Relaxed structures from a DFT study of gaseous Rh(allyl)2; name: bis(allyl)rhodium

They can include metastable forms and fragments. An ion may have rearranged or come apart. Learned potentials proposed many of the starting structures.

The neutral form of Rh(allyl)2 (6 C, 10 H and 1 Rh atoms, doublet), relaxed in ωB97X-D3(BJ):
17
pbc="F F F"
Rh 0.311 0.28 0.036
C 0.927 -1.071 -1.52
C 1.717 -1.238 -0.353
C 1.078 -1.545 0.877
H 0.053 -1.712 -1.685
H 1.4 -0.69 -2.431
H 2.757 -0.89 -0.349
H 1.666 -1.527 1.799
H 0.215 -2.22 0.891
C -1.157 0.864 1.493
C -1.095 1.796 0.424
C -1.306 1.34 -0.903
H -1.898 0.057 1.473
H -0.85 1.183 2.494
H -0.648 2.783 0.593
H -2.057 0.568 -1.104
H -1.113 2.024 -1.736

The cation of Rh(allyl)2 (6 C, 10 H and 1 Rh atoms, charge +1, singlet), relaxed in ωB97X-D3(BJ):
17
pbc="F F F"
Rh -0.086 0.347 0.527
C -0.485 0.808 -1.429
C -1.689 0.213 -0.93
C -2.195 0.772 0.241
H 0.081 0.295 -2.213
H -0.399 1.905 -1.446
H -2.004 -0.783 -1.257
H -2.09 1.855 0.421
H -2.962 0.258 0.827
C 0.665 -1.546 0.307
C 1.804 -0.68 0.222
C 1.952 0.223 1.272
H 0.428 -2.021 1.271
H 0.368 -2.127 -0.572
H 2.326 -0.524 -0.728
H 1.65 -0.068 2.292
H 2.637 1.072 1.195

The anion of Rh(allyl)2 (6 C, 10 H and 1 Rh atoms, charge -1, singlet), relaxed in ωB97X-D3(BJ):
17
pbc="F F F"
Rh -0.016 -0.026 0.053
C 2.075 -0.54 0.156
C 1.223 -1.68 0.061
C 0.325 -1.856 -1.034
H 2.543 -0.124 -0.748
H 2.665 -0.412 1.071
H 1.099 -2.317 0.949
H -0.373 -2.701 -0.997
H 0.626 -1.559 -2.049
C -1.986 0.688 -0.45
C -1.464 1.278 0.739
C -0.236 2.005 0.737
H -1.891 1.21 -1.413
H -2.878 0.056 -0.363
H -1.898 0.983 1.705
H 0.025 2.647 -0.116
H 0.161 2.347 1.7
